Relaxed surfaces of HgNb3Mo3 (P4/nmm)

Miller indices refer to the conventional cell with roughly a = 3.2 Å, c = 23.5 Å. A slab's termination, or an adsorbate's site, needn't be the most stable one. Unless it was free, the lattice is the bulk crystal's, which may come from another functional.

A (001) slab (2 Hg, 6 Mo and 6 Nb atoms), relaxed in RPBE:
14
Lattice="3.2437 0 0 0 3.2437 0 0 0 36.5064" pbc="T T F"
Hg 2.433 2.433 7.395
Nb 0.811 0.811 9.436
Mo 2.433 2.433 10.965
Nb 0.811 0.811 12.6
Mo 2.433 2.433 14.237
Nb 0.811 0.811 15.819
Mo 2.433 2.433 17.501
Mo 0.811 0.811 19.005
Nb 2.433 2.433 20.688
Mo 0.811 0.811 22.27
Nb 2.433 2.433 23.907
Mo 0.811 0.811 25.541
Nb 2.433 2.433 27.07
Hg 0.811 0.811 29.112

A (001) slab with H added as an adsorbate (1 H, 8 Hg, 24 Mo and 24 Nb atoms), relaxed in RPBE with the first 48 atoms held:
57
Lattice="6.4873 0 0 0 6.4873 0 0 0 36.5064" pbc="T T F"
Hg 2.433 2.433 6.145
Hg 5.676 2.433 6.145
Hg 2.433 5.676 6.145
Hg 5.676 5.676 6.145
Nb 0.811 0.811 8.186
Nb 4.055 0.811 8.186
Nb 0.811 4.055 8.186
Nb 4.055 4.055 8.186
Mo 2.433 2.433 9.715
Mo 5.676 2.433 9.715
Mo 2.433 5.676 9.715
Mo 5.676 5.676 9.715
Nb 0.811 0.811 11.35
Nb 4.055 0.811 11.35
Nb 0.811 4.055 11.35
Nb 4.055 4.055 11.35
Mo 2.433 2.433 12.987
Mo 5.676 2.433 12.987
Mo 2.433 5.676 12.987
Mo 5.676 5.676 12.987
Nb 0.811 0.811 14.569
Nb 4.055 0.811 14.569
Nb 0.811 4.055 14.569
Nb 4.055 4.055 14.569
Mo 2.433 2.433 16.251
Mo 5.676 2.433 16.251
Mo 2.433 5.676 16.251
Mo 5.676 5.676 16.251
Mo 0.811 0.811 17.755
Mo 4.055 0.811 17.755
Mo 0.811 4.055 17.755
Mo 4.055 4.055 17.755
Nb 2.433 2.433 19.438
Nb 5.676 2.433 19.438
Nb 2.433 5.676 19.438
Nb 5.676 5.676 19.438
Mo 0.811 0.811 21.02
Mo 4.055 0.811 21.02
Mo 0.811 4.055 21.02
Mo 4.055 4.055 21.02
Nb 2.433 2.433 22.657
Nb 5.676 2.433 22.657
Nb 2.433 5.676 22.657
Nb 5.676 5.676 22.657
Mo 0.811 0.811 24.291
Mo 4.055 0.811 24.291
Mo 0.811 4.055 24.291
Mo 4.055 4.055 24.291
Nb 2.467 2.433 25.748
Nb 5.642 2.433 25.748
Nb 2.24 5.676 25.926
Nb 5.869 5.676 25.926
Hg 4.055 0.792 27.776
Hg 4.055 4.073 27.776
Hg 0.811 0.841 28.06
Hg 0.811 4.025 28.06
H 0.811 2.433 29.169

A (001) slab with H added as an adsorbate (1 H, 8 Hg, 24 Mo and 24 Nb atoms), relaxed in RPBE with the first 48 atoms held:
57
Lattice="6.4873 0 0 0 6.4873 0 0 0 36.5064" pbc="T T F"
Hg 2.433 2.433 6.145
Hg 5.676 2.433 6.145
Hg 2.433 5.676 6.145
Hg 5.676 5.676 6.145
Nb 0.811 0.811 8.186
Nb 4.055 0.811 8.186
Nb 0.811 4.055 8.186
Nb 4.055 4.055 8.186
Mo 2.433 2.433 9.715
Mo 5.676 2.433 9.715
Mo 2.433 5.676 9.715
Mo 5.676 5.676 9.715
Nb 0.811 0.811 11.35
Nb 4.055 0.811 11.35
Nb 0.811 4.055 11.35
Nb 4.055 4.055 11.35
Mo 2.433 2.433 12.987
Mo 5.676 2.433 12.987
Mo 2.433 5.676 12.987
Mo 5.676 5.676 12.987
Nb 0.811 0.811 14.569
Nb 4.055 0.811 14.569
Nb 0.811 4.055 14.569
Nb 4.055 4.055 14.569
Mo 2.433 2.433 16.251
Mo 5.676 2.433 16.251
Mo 2.433 5.676 16.251
Mo 5.676 5.676 16.251
Mo 0.811 0.811 17.755
Mo 4.055 0.811 17.755
Mo 0.811 4.055 17.755
Mo 4.055 4.055 17.755
Nb 2.433 2.433 19.438
Nb 5.676 2.433 19.438
Nb 2.433 5.676 19.438
Nb 5.676 5.676 19.438
Mo 0.811 0.811 21.02
Mo 4.055 0.811 21.02
Mo 0.811 4.055 21.02
Mo 4.055 4.055 21.02
Nb 2.433 2.433 22.657
Nb 5.676 2.433 22.657
Nb 2.433 5.676 22.657
Nb 5.676 5.676 22.657
Mo 0.811 0.811 24.291
Mo 4.055 0.811 24.291
Mo 0.811 4.055 24.291
Mo 4.055 4.055 24.291
Nb 5.496 2.433 25.8
Nb 2.432 5.676 25.766
Nb 5.683 5.676 25.799
Nb 2.409 2.433 25.976
Hg 0.709 0.706 27.781
Hg 0.709 4.16 27.781
Hg 4.076 0.76 27.885
Hg 4.076 4.106 27.885
H 1.812 2.433 27.978

A (001) slab with H added as an adsorbate (1 H, 8 Hg, 24 Mo and 24 Nb atoms), relaxed in RPBE with the first 48 atoms held:
57
Lattice="6.4873 0 0 0 6.4873 0 0 0 36.5064" pbc="T T F"
Hg 2.433 2.433 6.145
Hg 5.676 2.433 6.145
Hg 2.433 5.676 6.145
Hg 5.676 5.676 6.145
Nb 0.811 0.811 8.186
Nb 4.055 0.811 8.186
Nb 0.811 4.055 8.186
Nb 4.055 4.055 8.186
Mo 2.433 2.433 9.715
Mo 5.676 2.433 9.715
Mo 2.433 5.676 9.715
Mo 5.676 5.676 9.715
Nb 0.811 0.811 11.35
Nb 4.055 0.811 11.35
Nb 0.811 4.055 11.35
Nb 4.055 4.055 11.35
Mo 2.433 2.433 12.987
Mo 5.676 2.433 12.987
Mo 2.433 5.676 12.987
Mo 5.676 5.676 12.987
Nb 0.811 0.811 14.569
Nb 4.055 0.811 14.569
Nb 0.811 4.055 14.569
Nb 4.055 4.055 14.569
Mo 2.433 2.433 16.251
Mo 5.676 2.433 16.251
Mo 2.433 5.676 16.251
Mo 5.676 5.676 16.251
Mo 0.811 0.811 17.755
Mo 4.055 0.811 17.755
Mo 0.811 4.055 17.755
Mo 4.055 4.055 17.755
Nb 2.433 2.433 19.438
Nb 5.676 2.433 19.438
Nb 2.433 5.676 19.438
Nb 5.676 5.676 19.438
Mo 0.811 0.811 21.02
Mo 4.055 0.811 21.02
Mo 0.811 4.055 21.02
Mo 4.055 4.055 21.02
Nb 2.433 2.433 22.657
Nb 5.676 2.433 22.657
Nb 2.433 5.676 22.657
Nb 5.676 5.676 22.657
Mo 0.811 0.811 24.291
Mo 4.055 0.811 24.291
Mo 0.811 4.055 24.291
Mo 4.055 4.055 24.291
Nb 2.469 2.469 25.748
Nb 5.658 2.302 25.834
Nb 2.302 5.658 25.834
Nb 5.814 5.814 25.917
Hg 4.064 4.064 27.756
Hg 4.002 0.789 27.886
Hg 0.789 4.002 27.886
Hg 0.697 0.697 28.249
H 1.156 1.156 29.836

A (001) slab with OH added as an adsorbate (1 H, 8 Hg, 24 Mo, 24 Nb and 1 O atoms), relaxed in RPBE with the first 48 atoms held:
58
Lattice="6.4873 0 0 0 6.4873 0 0 0 36.5064" pbc="T T F"
Hg 2.433 2.433 6.145
Hg 5.676 2.433 6.145
Hg 2.433 5.676 6.145
Hg 5.676 5.676 6.145
Nb 0.811 0.811 8.186
Nb 4.055 0.811 8.186
Nb 0.811 4.055 8.186
Nb 4.055 4.055 8.186
Mo 2.433 2.433 9.715
Mo 5.676 2.433 9.715
Mo 2.433 5.676 9.715
Mo 5.676 5.676 9.715
Nb 0.811 0.811 11.35
Nb 4.055 0.811 11.35
Nb 0.811 4.055 11.35
Nb 4.055 4.055 11.35
Mo 2.433 2.433 12.987
Mo 5.676 2.433 12.987
Mo 2.433 5.676 12.987
Mo 5.676 5.676 12.987
Nb 0.811 0.811 14.569
Nb 4.055 0.811 14.569
Nb 0.811 4.055 14.569
Nb 4.055 4.055 14.569
Mo 2.433 2.433 16.251
Mo 5.676 2.433 16.251
Mo 2.433 5.676 16.251
Mo 5.676 5.676 16.251
Mo 0.811 0.811 17.755
Mo 4.055 0.811 17.755
Mo 0.811 4.055 17.755
Mo 4.055 4.055 17.755
Nb 2.433 2.433 19.438
Nb 5.676 2.433 19.438
Nb 2.433 5.676 19.438
Nb 5.676 5.676 19.438
Mo 0.811 0.811 21.02
Mo 4.055 0.811 21.02
Mo 0.811 4.055 21.02
Mo 4.055 4.055 21.02
Nb 2.433 2.433 22.657
Nb 5.676 2.433 22.657
Nb 2.433 5.676 22.657
Nb 5.676 5.676 22.657
Mo 0.811 0.811 24.291
Mo 4.055 0.811 24.291
Mo 0.811 4.055 24.291
Mo 4.055 4.055 24.291
Nb 2.444 2.433 25.762
Nb 5.663 2.433 25.758
Nb 2.221 5.676 25.922
Nb 5.896 5.677 25.925
Hg 4.058 0.784 27.736
Hg 4.059 4.082 27.736
Hg 0.808 0.788 28.094
Hg 0.81 4.078 28.094
O 0.717 2.433 29.756
H 1.564 2.433 30.237

A (001) slab with OH added as an adsorbate (1 H, 8 Hg, 24 Mo, 24 Nb and 1 O atoms), relaxed in RPBE with the first 48 atoms held:
58
Lattice="6.4873 0 0 0 6.4873 0 0 0 36.5064" pbc="T T F"
Hg 2.433 2.433 6.145
Hg 5.676 2.433 6.145
Hg 2.433 5.676 6.145
Hg 5.676 5.676 6.145
Nb 0.811 0.811 8.186
Nb 4.055 0.811 8.186
Nb 0.811 4.055 8.186
Nb 4.055 4.055 8.186
Mo 2.433 2.433 9.715
Mo 5.676 2.433 9.715
Mo 2.433 5.676 9.715
Mo 5.676 5.676 9.715
Nb 0.811 0.811 11.35
Nb 4.055 0.811 11.35
Nb 0.811 4.055 11.35
Nb 4.055 4.055 11.35
Mo 2.433 2.433 12.987
Mo 5.676 2.433 12.987
Mo 2.433 5.676 12.987
Mo 5.676 5.676 12.987
Nb 0.811 0.811 14.569
Nb 4.055 0.811 14.569
Nb 0.811 4.055 14.569
Nb 4.055 4.055 14.569
Mo 2.433 2.433 16.251
Mo 5.676 2.433 16.251
Mo 2.433 5.676 16.251
Mo 5.676 5.676 16.251
Mo 0.811 0.811 17.755
Mo 4.055 0.811 17.755
Mo 0.811 4.055 17.755
Mo 4.055 4.055 17.755
Nb 2.433 2.433 19.438
Nb 5.676 2.433 19.438
Nb 2.433 5.676 19.438
Nb 5.676 5.676 19.438
Mo 0.811 0.811 21.02
Mo 4.055 0.811 21.02
Mo 0.811 4.055 21.02
Mo 4.055 4.055 21.02
Nb 2.433 2.433 22.657
Nb 5.676 2.433 22.657
Nb 2.433 5.676 22.657
Nb 5.676 5.676 22.657
Mo 0.811 0.811 24.291
Mo 4.055 0.811 24.291
Mo 0.811 4.055 24.291
Mo 4.055 4.055 24.291
Nb 5.631 2.478 25.744
Nb 2.463 2.329 25.827
Nb 5.781 5.647 25.827
Nb 2.273 5.836 25.944
Hg 4.024 4.085 27.753
Hg 4.098 0.804 27.939
Hg 0.818 4.011 27.939
Hg 0.901 0.721 28.092
O 6.185 1.924 29.581
H 6.418 1.691 30.498
